Relaxed structures: Cmcm YGe3(010) on P4/nmm NaMgAs(001)

5 cells of YGe3(010) on 4 of NaMgAs(001), with [201] along [100]; the film is strained by +0.5% and −2.4% in the plane and +0.8% along its normal. The learned potential PET-MAD placed the film on the substrate, for up to three pairs of terminations. DFT then relaxed up to 6 Å on each side of the interface, with the rest of the substrate held and the rest of the film rigid, and the same atoms of each slab alone.

The interface (24 As, 60 Ge, 24 Mg, 24 Na and 20 Y atoms), relaxed in r2SCAN+rVV10:
152
Lattice="8.7307 0 0 0 8.7307 0 0 0 53.76" pbc="T T F"
Na 4.359 2.186 6.9
Na 8.724 2.186 6.9
Na 4.359 6.552 6.9
Na 8.724 6.552 6.9
As 2.172 0.003 7.82
As 6.537 0.003 7.82
As 2.172 4.369 7.82
As 6.537 4.369 7.82
Mg 4.353 -0.001 9.378
Mg 8.718 -0.001 9.378
Mg 2.173 2.184 9.38
Mg 6.538 2.184 9.38
Mg 4.353 4.365 9.378
Mg 8.718 4.365 9.378
Mg 2.173 6.549 9.38
Mg 6.538 6.549 9.38
As 4.358 2.185 10.908
As 8.723 2.185 10.908
As 4.358 6.55 10.908
As 8.723 6.55 10.908
Na 2.183 0 11.922
Na 6.548 0 11.922
Na 2.183 4.365 11.922
Na 6.548 4.365 11.922
Na 0 2.183 13.831
Na 4.365 2.183 13.831
Na 0 6.548 13.831
Na 4.365 6.548 13.831
As 2.183 0 14.876
As 6.548 0 14.876
As 2.183 4.365 14.876
As 6.548 4.365 14.876
Mg 0 0 16.419
Mg 4.365 0 16.419
Mg 2.183 2.183 16.419
Mg 6.548 2.183 16.419
Mg 0 4.365 16.419
Mg 4.365 4.365 16.419
Mg 2.183 6.548 16.419
Mg 6.548 6.548 16.419
As 0 2.183 17.962
As 4.365 2.183 17.962
As 0 6.548 17.962
As 4.365 6.548 17.962
Na 2.183 0 19.006
Na 6.548 0 19.006
Na 2.183 4.365 19.006
Na 6.548 4.365 19.006
Na 0 2.183 20.915
Na 4.365 2.183 20.915
Na 0 6.548 20.915
Na 4.365 6.548 20.915
As 2.213 4.344 21.947
As 2.191 0.036 21.953
As 6.511 0.004 21.954
As 6.535 4.31 21.953
Mg 8.697 0.022 23.412
Mg 0.028 4.32 23.408
Mg 6.511 6.505 23.401
Mg 2.211 6.569 23.399
Mg 4.344 0.032 23.559
Mg 6.508 2.147 23.569
Mg 2.219 2.197 23.56
Mg 4.379 4.316 23.552
As 4.354 6.539 25.042
As 8.728 6.531 24.964
As 0.003 2.168 25.073
As 4.36 2.179 25.204
Na 1.682 0.028 25.911
Na 7.047 4.29 25.913
Na 2.263 4.879 25.935
Na 6.467 8.148 25.949
Y -0.001 6.498 28.152
Y 7.001 1.37 28.296
Y 1.731 2.89 28.274
Y 5.147 4.784 28.317
Y 3.587 8.191 28.304
Ge 0.901 0.32 28.924
Ge 7.836 3.942 28.926
Ge 2.552 5.572 28.928
Ge 6.178 7.411 28.93
Ge 4.363 2.122 29.03
Ge 5.267 0.377 30.64
Ge 0.004 2.128 30.605
Ge 3.461 3.873 30.637
Ge 6.996 5.634 30.594
Ge 1.737 7.351 30.588
Y 2.62 1.233 31.588
Y 6.112 3.019 31.588
Y 0.861 4.746 31.58
Y 4.365 6.491 31.584
Y 7.872 8.239 31.58
Ge 0.872 0.384 33.832
Ge 4.364 2.131 33.832
Ge 7.856 3.877 33.832
Ge 2.618 5.623 33.832
Ge 6.11 7.369 33.832
Ge 6.985 1.253 33.86
Ge 1.746 2.999 33.86
Ge 5.239 4.745 33.86
Ge 0 6.491 33.86
Ge 3.493 8.238 33.86
Ge 0.874 0.379 36.304
Ge 6.982 1.258 36.331
Ge 4.366 2.125 36.304
Ge 1.744 3.004 36.331
Ge 7.859 3.871 36.304
Ge 5.236 4.75 36.331
Ge 2.62 5.617 36.304
Ge 8.728 6.496 36.331
Ge 6.112 7.363 36.304
Ge 3.49 8.242 36.331
Y 5.239 0.381 38.592
Y 0.001 2.127 38.592
Y 3.493 3.873 38.592
Y 6.986 5.619 38.592
Y 1.747 7.365 38.592
Ge 2.62 1.255 39.59
Ge 6.112 3.001 39.59
Ge 0.874 4.747 39.59
Ge 4.366 6.493 39.59
Ge 7.858 8.239 39.59
Ge 6.984 1.257 41.174
Ge 1.746 3.003 41.174
Ge 5.238 4.749 41.174
Ge 0 6.495 41.174
Ge 3.492 8.241 41.174
Y 0.873 0.382 42.173
Y 4.365 2.128 42.173
Y 7.858 3.875 42.173
Y 2.619 5.621 42.173
Y 6.112 7.367 42.173
Ge 5.244 0.383 44.478
Ge 2.614 1.255 44.452
Ge 0.005 2.13 44.478
Ge 6.107 3.001 44.452
Ge 3.498 3.876 44.478
Ge 0.868 4.747 44.452
Ge 6.99 5.622 44.478
Ge 4.36 6.493 44.452
Ge 1.751 7.368 44.478
Ge 7.853 8.239 44.452
Ge 5.24 0.375 46.97
Ge 2.624 1.248 46.952
Ge 0.002 2.121 46.97
Ge 6.116 2.994 46.952
Ge 3.494 3.867 46.97
Ge 0.877 4.74 46.952
Ge 6.986 5.614 46.97
Ge 4.37 6.487 46.952
Ge 1.748 7.36 46.97
Ge 7.862 8.233 46.952

The strained slab of Cmcm YGe3(010) alone (60 Ge and 20 Y atoms), relaxed in r2SCAN+rVV10:
80
Lattice="8.7307 0 0 0 8.7307 0 0 0 32" pbc="T T F"
Y 6.984 1.246 6.634
Y 1.746 2.992 6.634
Y 5.238 4.738 6.634
Y 0 6.484 6.634
Y 3.492 8.231 6.634
Ge 0.873 0.373 7.292
Ge 4.365 2.119 7.292
Ge 7.858 3.865 7.292
Ge 2.619 5.611 7.292
Ge 6.112 7.358 7.292
Ge 5.238 0.372 8.963
Ge 0 2.119 8.963
Ge 3.492 3.865 8.963
Ge 6.984 5.611 8.963
Ge 1.746 7.357 8.963
Y 2.619 1.245 9.94
Y 6.111 2.991 9.94
Y 0.873 4.737 9.94
Y 4.365 6.483 9.94
Y 7.857 8.23 9.94
Ge 0.87 0.375 12.185
Ge 6.983 1.244 12.213
Ge 4.362 2.121 12.185
Ge 1.745 2.99 12.213
Ge 7.855 3.868 12.185
Ge 5.237 4.736 12.213
Ge 2.616 5.614 12.185
Ge 8.73 6.482 12.213
Ge 6.109 7.36 12.185
Ge 3.491 8.228 12.213
Ge 0.873 0.37 14.658
Ge 6.981 1.249 14.684
Ge 4.365 2.116 14.658
Ge 1.742 2.995 14.684
Ge 7.857 3.862 14.658
Ge 5.235 4.741 14.684
Ge 2.619 5.608 14.658
Ge 8.727 6.487 14.684
Ge 6.111 7.354 14.658
Ge 3.488 8.233 14.684
Y 5.238 0.372 16.946
Y -0.001 2.118 16.946
Y 3.492 3.864 16.946
Y 6.984 5.61 16.946
Y 1.746 7.356 16.946
Ge 2.618 1.246 17.944
Ge 6.111 2.992 17.944
Ge 0.872 4.738 17.944
Ge 4.364 6.484 17.944
Ge 7.857 8.23 17.944
Ge 6.983 1.248 19.527
Ge 1.744 2.994 19.527
Ge 5.237 4.74 19.527
Ge 8.729 6.486 19.527
Ge 3.491 8.232 19.527
Y 0.872 0.373 20.527
Y 4.364 2.119 20.527
Y 7.856 3.865 20.527
Y 2.618 5.612 20.527
Y 6.11 7.358 20.527
Ge 5.242 0.374 22.831
Ge 2.613 1.246 22.805
Ge 0.004 2.12 22.831
Ge 6.105 2.992 22.805
Ge 3.496 3.866 22.831
Ge 0.867 4.738 22.805
Ge 6.988 5.613 22.831
Ge 4.359 6.484 22.805
Ge 1.75 7.359 22.831
Ge 7.851 8.23 22.805
Ge 5.239 0.366 25.324
Ge 2.622 1.239 25.305
Ge 0 2.112 25.324
Ge 6.114 2.985 25.305
Ge 3.493 3.858 25.324
Ge 0.876 4.731 25.305
Ge 6.985 5.604 25.324
Ge 4.368 6.477 25.305
Ge 1.746 7.351 25.324
Ge 7.861 8.224 25.305

The interface (24 As, 60 Ge, 24 Mg, 24 Na and 20 Y atoms), relaxed in r2SCAN+rVV10:
152
Lattice="8.7307 0 0 0 8.7307 0 0 0 53.76" pbc="T T F"
Na 4.359 2.186 6.542
Na 8.724 2.186 6.542
Na 4.359 6.552 6.542
Na 8.724 6.552 6.542
As 2.172 0.003 7.463
As 6.537 0.003 7.463
As 2.172 4.369 7.463
As 6.537 4.369 7.463
Mg 4.353 -0.001 9.02
Mg 8.718 -0.001 9.02
Mg 2.173 2.184 9.022
Mg 6.538 2.184 9.022
Mg 4.353 4.365 9.02
Mg 8.718 4.365 9.02
Mg 2.173 6.549 9.022
Mg 6.538 6.549 9.022
As 4.358 2.185 10.55
As 8.723 2.185 10.55
As 4.358 6.55 10.55
As 8.723 6.55 10.55
Na 2.183 0 11.565
Na 6.548 0 11.565
Na 2.183 4.365 11.565
Na 6.548 4.365 11.565
Na 0 2.183 13.473
Na 4.365 2.183 13.473
Na 0 6.548 13.473
Na 4.365 6.548 13.473
As 2.183 0 14.518
As 6.548 0 14.518
As 2.183 4.365 14.518
As 6.548 4.365 14.518
Mg 0 0 16.061
Mg 4.365 0 16.061
Mg 2.183 2.183 16.061
Mg 6.548 2.183 16.061
Mg 0 4.365 16.061
Mg 4.365 4.365 16.061
Mg 2.183 6.548 16.061
Mg 6.548 6.548 16.061
As 0 2.183 17.604
As 4.365 2.183 17.604
As 0 6.548 17.604
As 4.365 6.548 17.604
Na 2.183 0 18.649
Na 6.548 0 18.649
Na 2.183 4.365 18.649
Na 6.548 4.365 18.649
Na 0 2.183 20.557
Na 4.365 2.183 20.557
Na 0 6.548 20.557
Na 4.365 6.548 20.557
As 6.553 0.002 21.592
As 2.185 4.359 21.592
As 6.553 4.365 21.593
As 2.186 8.726 21.591
Mg 4.369 0.038 23.148
Mg 2.231 2.176 23.145
Mg 6.507 2.184 23.146
Mg 4.37 4.323 23.147
Mg 0.004 4.403 23.131
Mg 2.152 6.541 23.134
Mg 6.585 6.55 23.136
Mg 0.005 8.688 23.129
As 0.006 2.18 24.7
As 4.369 2.18 24.651
As 0.004 6.546 24.655
As 4.369 6.545 24.693
Na 2.178 4.359 25.848
Na 6.587 0 25.853
Na 6.622 4.441 25.862
Na 2.123 8.64 25.86
Ge 0.028 2.183 27.396
Ge 4.383 6.543 27.423
Ge 2.618 1.775 28.235
Ge 4.821 0.468 28.322
Ge 6.173 2.593 28.253
Ge 3.969 3.898 28.311
Ge 0.3 4.798 28.364
Ge 8.494 8.264 28.361
Ge 6.944 6.253 28.478
Ge 1.85 6.808 28.468
Y 6.98 1.2 30.707
Y 1.824 3.127 30.715
Y 5.348 4.758 30.716
Y 3.459 8.294 30.715
Y 0.04 6.527 30.891
Ge 0.902 0.46 31.694
Ge 4.402 2.161 31.701
Ge 7.905 3.865 31.697
Ge 2.717 5.671 31.709
Ge 6.092 7.386 31.706
Ge 5.276 0.417 33.28
Ge 0.038 2.163 33.28
Ge 3.53 3.909 33.28
Ge 7.022 5.655 33.28
Ge 1.784 7.401 33.28
Y 2.657 1.288 34.28
Y 6.15 3.035 34.28
Y 0.911 4.781 34.28
Y 4.404 6.527 34.28
Y 7.896 8.273 34.28
Ge 0.91 0.418 36.541
Ge 4.402 2.164 36.541
Ge 7.894 3.91 36.541
Ge 2.656 5.656 36.541
Ge 6.148 7.402 36.541
Ge 7.023 1.286 36.569
Ge 1.785 3.032 36.569
Ge 5.277 4.778 36.569
Ge 0.038 6.524 36.569
Ge 3.531 8.271 36.569
Ge 0.912 0.412 39.013
Ge 7.02 1.291 39.04
Ge 4.404 2.158 39.013
Ge 1.782 3.037 39.04
Ge 7.897 3.904 39.013
Ge 5.274 4.783 39.04
Ge 2.658 5.65 39.013
Ge 0.036 6.529 39.04
Ge 6.151 7.396 39.013
Ge 3.528 8.276 39.04
Y 5.277 0.414 41.301
Y 0.039 2.16 41.301
Y 3.531 3.906 41.301
Y 7.024 5.652 41.301
Y 1.785 7.399 41.301
Ge 2.658 1.288 42.299
Ge 6.15 3.034 42.299
Ge 0.912 4.78 42.299
Ge 4.404 6.526 42.299
Ge 7.896 8.273 42.299
Ge 7.024 1.289 43.885
Ge 1.786 3.035 43.885
Ge 5.278 4.782 43.885
Ge 0.04 6.528 43.885
Ge 3.532 8.274 43.885
Y 0.913 0.413 44.828
Y 4.405 2.16 44.828
Y 7.897 3.906 44.828
Y 2.659 5.652 44.828
Y 6.151 7.398 44.828
Ge 5.294 0.423 47.294
Ge 2.659 1.285 47.285
Ge 0.056 2.169 47.294
Ge 6.152 3.031 47.285
Ge 3.548 3.915 47.294
Ge 0.913 4.777 47.285
Ge 7.04 5.662 47.294
Ge 4.406 6.523 47.285
Ge 1.802 7.408 47.294
Ge 7.898 8.269 47.285

The strained slab of Cmcm YGe3(010) alone (60 Ge and 20 Y atoms), relaxed in r2SCAN+rVV10:
80
Lattice="8.7307 0 0 0 8.7307 0 0 0 33.6" pbc="T T F"
Ge 1.48 6.611 6.887
Ge 4.876 0.082 7.201
Ge 2.855 1.559 7.165
Ge 6.129 3.343 7.218
Ge 8.13 7.906 7.24
Ge 0.462 1.983 7.364
Ge 7.021 5.577 7.397
Ge 3.894 6.571 7.401
Ge 0.551 4.478 7.55
Ge 3.769 3.815 7.697
Y 7.027 1.228 9.295
Y 0.046 6.453 9.843
Y 1.824 3.05 9.876
Y 5.264 4.89 9.86
Y 3.502 8.336 9.881
Ge 0.843 0.398 10.744
Ge 4.485 2.19 10.744
Ge 7.867 3.84 10.722
Ge 6.178 7.473 10.748
Ge 2.659 5.679 10.786
Ge 5.279 0.418 12.332
Ge 0.04 2.165 12.332
Ge 3.532 3.911 12.332
Ge 7.025 5.657 12.332
Ge 1.786 7.403 12.332
Y 2.66 1.29 13.332
Y 6.152 3.036 13.332
Y 0.914 4.782 13.332
Y 4.406 6.529 13.332
Y 7.898 8.275 13.332
Ge 0.912 0.419 15.592
Ge 7.025 1.288 15.62
Ge 4.404 2.165 15.592
Ge 1.787 3.034 15.62
Ge 7.896 3.912 15.592
Ge 5.279 4.78 15.62
Ge 2.658 5.658 15.592
Ge 0.041 6.526 15.62
Ge 6.15 7.404 15.592
Ge 3.533 8.272 15.62
Ge 0.914 0.414 18.065
Ge 7.023 1.293 18.091
Ge 4.407 2.16 18.065
Ge 1.784 3.039 18.091
Ge 7.899 3.906 18.065
Ge 5.276 4.785 18.091
Ge 2.661 5.652 18.065
Ge 0.038 6.531 18.091
Ge 6.153 7.398 18.065
Ge 3.53 8.277 18.091
Y 5.28 0.416 20.353
Y 0.041 2.162 20.353
Y 3.534 3.908 20.353
Y 7.026 5.654 20.353
Y 1.788 7.4 20.353
Ge 2.66 1.29 21.351
Ge 6.152 3.036 21.351
Ge 0.914 4.782 21.351
Ge 4.406 6.528 21.351
Ge 7.899 8.274 21.351
Ge 7.027 1.291 22.936
Ge 1.788 3.037 22.936
Ge 5.281 4.783 22.936
Ge 0.042 6.529 22.936
Ge 3.534 8.275 22.936
Y 0.915 0.415 23.88
Y 4.407 2.161 23.88
Y 7.9 3.908 23.88
Y 2.661 5.654 23.88
Y 6.154 7.4 23.88
Ge 5.297 0.425 26.346
Ge 2.662 1.286 26.337
Ge 0.058 2.171 26.346
Ge 6.154 3.033 26.337
Ge 3.55 3.917 26.346
Ge 0.916 4.779 26.337
Ge 7.043 5.663 26.346
Ge 4.408 6.525 26.337
Ge 1.804 7.409 26.346
Ge 7.9 8.271 26.337

The interface (24 As, 60 Ge, 24 Mg, 24 Na and 20 Y atoms), relaxed in r2SCAN+rVV10:
152
Lattice="8.7307 0 0 0 8.7307 0 0 0 53.76" pbc="T T F"
Na 4.359 2.186 6.764
Na 8.724 2.186 6.764
Na 4.359 6.552 6.764
Na 8.724 6.552 6.764
As 2.172 0.003 7.685
As 6.537 0.003 7.685
As 2.172 4.369 7.685
As 6.537 4.369 7.685
Mg 4.353 -0.001 9.243
Mg 8.718 -0.001 9.243
Mg 2.173 2.184 9.245
Mg 6.538 2.184 9.245
Mg 4.353 4.365 9.243
Mg 8.718 4.365 9.243
Mg 2.173 6.549 9.245
Mg 6.538 6.549 9.245
As 4.358 2.185 10.773
As 8.723 2.185 10.773
As 4.358 6.55 10.773
As 8.723 6.55 10.773
Na 2.183 0 11.787
Na 6.548 0 11.787
Na 2.183 4.365 11.787
Na 6.548 4.365 11.787
Na 0 2.183 13.696
Na 4.365 2.183 13.696
Na 0 6.548 13.696
Na 4.365 6.548 13.696
As 2.183 0 14.741
As 6.548 0 14.741
As 2.183 4.365 14.741
As 6.548 4.365 14.741
Mg 0 0 16.284
Mg 4.365 0 16.284
Mg 2.183 2.183 16.284
Mg 6.548 2.183 16.284
Mg 0 4.365 16.284
Mg 4.365 4.365 16.284
Mg 2.183 6.548 16.284
Mg 6.548 6.548 16.284
As 0 2.183 17.826
As 4.365 2.183 17.826
As 0 6.548 17.826
As 4.365 6.548 17.826
Na 2.183 0 18.871
Na 6.548 0 18.871
Na 2.183 4.365 18.871
Na 6.548 4.365 18.871
Na 0 2.183 20.78
Na 4.365 2.183 20.78
Na 0 6.548 20.78
Na 4.365 6.548 20.78
As 6.547 0 21.809
As 2.173 4.359 21.81
As 6.551 4.36 21.809
As 2.172 8.73 21.809
Mg 4.359 0.006 23.348
Mg 4.362 4.353 23.344
Mg 2.169 6.544 23.35
Mg 2.185 2.179 23.358
Mg 6.536 2.179 23.358
Mg 8.727 4.369 23.365
Mg 6.552 6.545 23.351
Mg 8.725 8.72 23.361
As 4.361 2.18 24.892
As 8.726 2.178 24.933
As 4.361 6.544 24.907
As 8.726 6.545 24.899
Na 2.212 4.363 25.902
Na 6.52 4.364 25.902
Na 2.183 8.717 25.902
Na 6.522 8.73 25.903
Ge 0.005 2.162 28.201
Ge 4.37 6.527 28.233
Ge 0.569 4.797 28.438
Ge 8.173 8.253 28.436
Ge 4.948 0.445 28.508
Ge 2.635 1.577 28.463
Ge 6.107 2.745 28.462
Ge 3.793 3.875 28.504
Ge 6.994 5.971 28.49
Ge 1.749 7.08 28.489
Ge 0.006 2.16 30.82
Ge 4.371 6.525 30.805
Ge 5.28 0.325 30.946
Ge 2.528 1.264 30.896
Ge 6.214 3.056 30.895
Ge 3.464 3.996 30.944
Ge 0.854 4.715 30.874
Ge 6.917 5.661 30.934
Ge 1.826 7.391 30.934
Ge 7.89 8.336 30.873
Y 6.991 1.287 33.21
Y 1.753 3.033 33.21
Y 5.245 4.779 33.21
Y 0.006 6.525 33.21
Y 3.499 8.272 33.21
Ge 0.879 0.415 34.208
Ge 4.371 2.161 34.208
Ge 7.864 3.907 34.208
Ge 2.625 5.653 34.208
Ge 6.118 7.399 34.208
Ge 5.244 0.417 35.791
Ge 0.005 2.163 35.791
Ge 3.498 3.909 35.791
Ge 6.99 5.655 35.791
Ge 1.752 7.401 35.791
Y 2.625 1.288 36.791
Y 6.117 3.035 36.791
Y 0.879 4.781 36.791
Y 4.371 6.527 36.791
Y 7.863 8.273 36.791
Ge 0.877 0.417 39.052
Ge 6.99 1.286 39.08
Ge 4.369 2.164 39.052
Ge 1.752 3.032 39.08
Ge 7.862 3.91 39.052
Ge 5.244 4.778 39.08
Ge 2.623 5.656 39.052
Ge 0.006 6.524 39.08
Ge 6.115 7.402 39.052
Ge 3.498 8.271 39.08
Ge 0.88 0.412 41.524
Ge 4.372 2.158 41.524
Ge 7.864 3.904 41.524
Ge 2.626 5.65 41.524
Ge 6.118 7.396 41.524
Ge 6.988 1.291 41.551
Ge 1.749 3.037 41.551
Ge 5.242 4.783 41.551
Ge 0.003 6.529 41.551
Ge 3.495 8.276 41.551
Y 5.246 0.414 43.793
Y 0.008 2.16 43.793
Y 3.5 3.906 43.793
Y 6.992 5.652 43.793
Y 1.754 7.399 43.793
Ge 2.627 1.289 44.778
Ge 6.12 3.035 44.778
Ge 0.881 4.781 44.778
Ge 4.374 6.527 44.778
Ge 7.866 8.273 44.778
Ge 6.992 1.288 46.473
Ge 1.754 3.034 46.473
Ge 5.246 4.78 46.473
Ge 0.008 6.527 46.473
Ge 3.5 8.273 46.473
Y 0.881 0.417 47.064
Y 4.373 2.163 47.064
Y 7.865 3.909 47.064
Y 2.627 5.655 47.064
Y 6.119 7.401 47.064

The strained slab of Cmcm YGe3(010) alone (60 Ge and 20 Y atoms), relaxed in r2SCAN+rVV10:
80
Lattice="8.7307 0 0 0 8.7307 0 0 0 32" pbc="T T F"
Ge 5.249 0.41 6.711
Ge 2.63 1.282 6.687
Ge 0.01 2.154 6.711
Ge 6.12 3.027 6.686
Ge 3.502 3.901 6.711
Ge 0.883 4.775 6.688
Ge 6.995 5.648 6.71
Ge 4.375 6.52 6.687
Ge 1.756 7.392 6.71
Ge 7.868 8.265 6.686
Ge 2.629 1.285 9.144
Ge 6.122 3.032 9.143
Ge 0.883 4.777 9.144
Ge 4.376 6.524 9.144
Ge 7.867 8.27 9.143
Ge 5.247 0.411 9.176
Ge 0.009 2.158 9.176
Ge 3.502 3.904 9.176
Ge 6.994 5.649 9.176
Ge 1.756 7.396 9.176
Y 6.994 1.286 11.47
Y 1.755 3.032 11.47
Y 5.247 4.779 11.47
Y 0.009 6.525 11.47
Y 3.501 8.271 11.47
Ge 0.882 0.414 12.468
Ge 4.374 2.16 12.468
Ge 7.866 3.906 12.468
Ge 2.628 5.652 12.468
Ge 6.12 7.399 12.468
Ge 5.246 0.416 14.051
Ge 0.008 2.162 14.051
Ge 3.5 3.908 14.051
Ge 6.992 5.654 14.051
Ge 1.754 7.401 14.051
Y 2.627 1.288 15.051
Y 6.12 3.034 15.051
Y 0.881 4.78 15.051
Y 4.374 6.526 15.051
Y 7.866 8.272 15.051
Ge 0.88 0.417 17.312
Ge 6.993 1.285 17.34
Ge 4.372 2.163 17.312
Ge 1.755 3.031 17.34
Ge 7.864 3.909 17.312
Ge 5.247 4.778 17.34
Ge 2.626 5.655 17.312
Ge 0.008 6.524 17.34
Ge 6.118 7.401 17.312
Ge 3.501 8.27 17.34
Ge 0.882 0.411 19.784
Ge 6.99 1.29 19.811
Ge 4.374 2.157 19.784
Ge 1.752 3.036 19.811
Ge 7.867 3.904 19.784
Ge 5.244 4.783 19.811
Ge 2.628 5.65 19.784
Ge 0.006 6.529 19.811
Ge 6.121 7.396 19.784
Ge 3.498 8.275 19.811
Y 5.249 0.413 22.053
Y 0.01 2.159 22.053
Y 3.503 3.905 22.053
Y 6.995 5.652 22.053
Y 1.757 7.398 22.053
Ge 2.63 1.288 23.038
Ge 6.122 3.034 23.038
Ge 0.884 4.78 23.038
Ge 4.376 6.527 23.038
Ge 7.868 8.273 23.038
Ge 6.995 1.287 24.733
Ge 1.757 3.034 24.733
Ge 5.249 4.78 24.733
Ge 0.01 6.526 24.733
Ge 3.503 8.272 24.733
Y 0.883 0.416 25.324
Y 4.376 2.162 25.324
Y 7.868 3.908 25.324
Y 2.629 5.654 25.324
Y 6.122 7.401 25.324
